Relaxed point defects in Cd2ZnS3 (Cmc21)

Each is one defect in a periodic cell, named by the atoms that it adds and removes. Nearby atoms may have rearranged, and its site needn't be the most stable one. Unless it was free, the lattice is the bulk crystal's, which may come from another functional.

One interstitial H atom (Cd16HS24Zn8, charge +1), loosely relaxed in r2SCAN+rVV10:
49
Lattice="0 6.9761 -6.5404 0 6.9761 6.5404 12.0776 0 0" pbc="T T T"
S 0.005 5.932 -4.228
S 4.142 5.737 -4.013
S 7.929 5.715 -4.032
S 1.902 9.224 -4.042
S 10.163 9.226 -4.008
Zn 12.064 8.1 -3.452
Zn 6.03 4.599 -3.285
Cd 1.981 4.669 -3.256
Cd 10.104 4.692 -3.257
Cd 7.983 8.137 -3.334
Cd 4.084 8.16 -3.296
H 1.441 7.318 -1.395
S 0.276 7.869 -1.051
S 6.027 4.504 -0.959
S 12.067 1.014 -0.948
S 6.048 11.456 -0.947
S 4.17 1.231 -0.761
S 4.112 8.215 -0.751
S 7.904 8.171 -0.787
S 10.19 11.749 -0.776
S 1.904 11.772 -0.775
S 7.921 1.27 -0.73
S 1.896 4.693 -0.723
S 10.154 4.732 -0.735
Cd 1.995 2.26 -0.036
Cd 10.107 2.303 -0.013
Zn 6.022 2.392 -0.006
Cd 4.077 5.789 0.002
Cd 7.971 5.766 0.028
Zn 6.009 9.326 -0.029
Cd 4.107 12.784 -0.004
Cd 7.976 12.814 -0.026
Zn 0.013 12.852 -0.005
Zn 12.052 5.725 0.053
Cd 2.069 9.461 0.103
Cd 9.706 9.541 0.176
S 6.034 2.488 2.318
S 12.072 5.96 2.338
S 6.048 9.458 2.299
S 4.148 5.739 2.524
S 7.914 5.743 2.546
S 1.9 9.221 2.576
S 10.185 9.22 2.572
Cd 1.981 4.663 3.235
Cd 10.088 4.672 3.231
Zn 6.025 4.6 3.269
Zn 0.016 8.076 3.266
Cd 4.103 8.15 3.254
Cd 7.974 8.153 3.292

One interstitial H atom (Cd16HS24Zn8, charge -1), loosely relaxed in r2SCAN+rVV10:
49
Lattice="0 6.9761 -6.5404 0 6.9761 6.5404 12.0776 0 0" pbc="T T T"
S 0.107 5.932 -4.312
S 6.14 9.406 -4.212
S 7.849 5.695 -4.124
S 10.194 9.387 -4.129
S 4.162 5.78 -4.007
S 1.793 9.134 -3.948
Zn 6.013 4.598 -3.285
Cd 2.01 4.684 -3.262
Cd 10.105 4.86 -3.253
Cd 4.047 8.252 -3.349
Cd 8.177 8.08 -3.247
Zn 11.378 7.725 -3.027
H 10 6.945 -2.521
S 6.035 11.477 -0.987
S 6.092 4.512 -0.948
S 0.091 8.03 -0.856
S 7.953 1.237 -0.789
S 4.204 8.207 -0.789
S 1.956 11.725 -0.804
S 10.222 11.701 -0.783
S 4.176 1.271 -0.731
S 1.915 4.717 -0.731
S 10.24 4.685 -0.701
S 7.948 8.267 -0.702
Cd 10.168 2.257 -0.088
Zn 0.05 12.837 -0.079
Cd 8.025 12.758 -0.091
Zn 6.088 2.384 0.003
Cd 4.102 5.798 -0.035
Cd 8.082 5.825 -0.041
Zn 0.026 5.883 0.009
Cd 2.074 9.329 -0.026
Cd 10.16 9.287 0.036
Zn 6.047 9.368 -0.005
Cd 4.102 12.798 0.001
Cd 1.992 2.309 0.113
S 0.079 6.002 2.333
S 6.012 9.449 2.324
S 4.18 5.717 2.502
S 7.931 5.787 2.507
S 1.947 9.247 2.514
S 10.218 9.327 2.572
Cd 2.009 4.559 3.189
Zn 6.073 4.564 3.216
Cd 10.142 4.771 3.223
Zn 0.033 8.14 3.224
Cd 8.038 8.217 3.215
Cd 4.077 8.119 3.281
S 0.085 7.992 5.549

One interstitial H atom (Cd16HS24Zn8, atomic moments summing to 0.6 μB), relaxed in r2SCAN+rVV10:
49
Lattice="0 6.9761 -6.5404 0 6.9761 6.5404 12.0776 0 0" pbc="T T T"
S 0.086 5.921 -4.281
S 10.171 9.283 -4.067
S 4.169 5.744 -4.017
S 7.927 5.741 -4.034
S 1.829 9.183 -3.988
Cd 2.022 4.648 -3.253
Zn 6.05 4.6 -3.28
Cd 10.138 4.735 -3.287
Zn 11.967 8.019 -3.255
Cd 4.048 8.172 -3.293
Cd 8.016 8.168 -3.292
H 10.376 7.048 -2.632
S 6.05 11.478 -0.95
S 6.06 4.505 -0.95
S 0.049 8.011 -0.908
S 7.928 1.241 -0.757
S 4.178 8.211 -0.755
S 1.926 11.704 -0.773
S 10.2 11.702 -0.76
S 4.152 1.252 -0.738
S 1.905 4.716 -0.725
S 10.21 4.734 -0.742
S 7.951 8.23 -0.75
Cd 10.115 2.303 -0.062
Zn 0.028 12.829 -0.069
Cd 1.966 2.292 0.024
Zn 6.048 2.383 -0.007
Cd 4.09 5.794 -0.013
Cd 8.026 5.806 -0.018
Zn 0.021 5.872 -0.003
Cd 2.027 9.304 0.002
Cd 10.13 9.286 0.009
Zn 6.057 9.356 -0.009
Cd 4.091 12.781 -0.011
Cd 8.021 12.773 -0.027
S 6.031 2.477 2.322
S 0.015 5.976 2.323
S 6.033 9.454 2.321
S 4.149 5.72 2.522
S 7.921 5.76 2.518
S 1.917 9.218 2.53
S 10.202 9.261 2.543
Cd 1.968 4.635 3.232
Cd 10.106 4.715 3.248
Zn 0.012 8.103 3.249
Cd 8.019 8.186 3.246
Zn 6.046 4.6 3.26
Cd 4.085 8.134 3.269
S 0.014 7.99 5.576
